Relaxed surfaces of K8Ti9Te18 (Cm)

Miller indices refer to the conventional cell with roughly a = 7.0 Å, b = 12.2 Å, c = 24.6 Å, beta = 90.4°. A slab's termination, or an adsorbate's site, needn't be the most stable one. Unless it was free, the lattice is the bulk crystal's, which may come from another functional.

A (001) slab (8 K, 18 Te and 9 Ti atoms, net moment 8 μB), relaxed in r2SCAN+rVV10 with the first 21 atoms held:
35
Lattice="7.0311 0 0 -3.4971 6.0997 0 0 0 40.127" pbc="T T F"
Te 3.48 6.006 13.415
Te 3.505 1.987 13.505
Te -0.02 4.029 13.505
K 4.64 0 15.983
K 1.093 1.887 15.959
K -2.308 4.026 15.983
Te 2.311 3.99 18.305
Te 5.826 1.966 18.549
Te -1.192 6.032 18.549
Ti 3.379 2.14 20.057
Ti 0.176 3.996 20.057
Ti 3.388 5.848 20.053
Te 1.115 1.924 21.659
Te 4.704 3.991 21.659
Te 1.123 6.066 21.659
K 2.324 4.012 24.146
K 5.834 1.935 24.165
K -1.223 6.024 24.165
Te 3.488 1.939 26.622
Te -0.053 3.99 26.622
Te 3.502 6.044 26.71
K -0.084 4.142 8.098
Te 1.166 1.896 10.156
Te 4.597 3.995 10.338
Te 1.201 6.073 10.374
Ti 2.313 0.009 11.875
Ti -1.073 2.07 11.855
Ti 2.201 3.825 11.857
Ti 1.255 2.137 28.261
Ti 4.534 3.895 28.276
Ti 1.138 5.959 28.257
Te 5.896 1.968 29.787
Te -1.245 5.993 29.755
Te 2.288 4.067 29.966
K 3.546 1.829 32.023

A (001) slab (8 K, 18 Te and 9 Ti atoms, net moment 7.1 μB), relaxed in r2SCAN+rVV10 with the first 18 atoms held:
35
Lattice="7.0311 0 0 -3.4971 6.0997 0 0 0 37.7407" pbc="T T F"
K 4.721 0.139 13.596
K 1.173 2.025 13.573
K -2.227 4.165 13.596
Te 2.392 4.128 15.919
Te 2.385 0.071 16.163
Te -1.125 2.105 16.163
Ti 3.46 2.279 17.67
Ti 0.256 4.135 17.67
Ti 3.469 5.987 17.666
Te 4.7 0.105 19.272
Te 1.195 2.063 19.272
Te -2.246 4.13 19.272
K 2.355 0.063 21.779
K -1.116 2.074 21.779
K 2.405 4.15 21.76
Te 3.568 2.077 24.236
Te 0.028 4.129 24.236
Te 0.048 0.083 24.324
Te 4.737 0.085 7.913
Te 1.219 2.105 7.914
Te -2.283 4.152 7.913
Ti 2.394 4.132 9.439
Ti 2.409 0.081 9.461
Ti -1.128 2.131 9.461
Te 0.036 0.063 11.073
Te 3.561 2.124 11.095
Te 0.071 4.146 11.095
Ti 1.342 2.317 25.888
Ti 4.534 4.087 25.877
Ti 1.29 5.966 25.877
Te 2.337 0.061 27.355
Te -1.109 2.057 27.355
Te 2.425 4.185 27.665
K 3.607 1.909 29.752
K -0.138 4.078 29.752
